Relaxed crystal structures

KPrO2 (R-3m), relaxed in HSE06:
{"group": "R-3m", "cell": {"a": 3.658, "c": 18.831}, "sites": [["K", "3a", 0, 0, 0], ["Pr", "3b", 0, 0, 0.5], ["O", "6c", 0, 0, 0.231]]}

LiLuO2 (Fd-3m), relaxed in HSE06:
{"group": "Fd-3m", "origin": 2, "cell": {"a": 9.135}, "sites": [["Li", "16c", 0, 0, 0], ["Lu", "16d", 0.5, 0.5, 0.5], ["O", "32e", 0.2569, 0.2569, 0.2569]]}
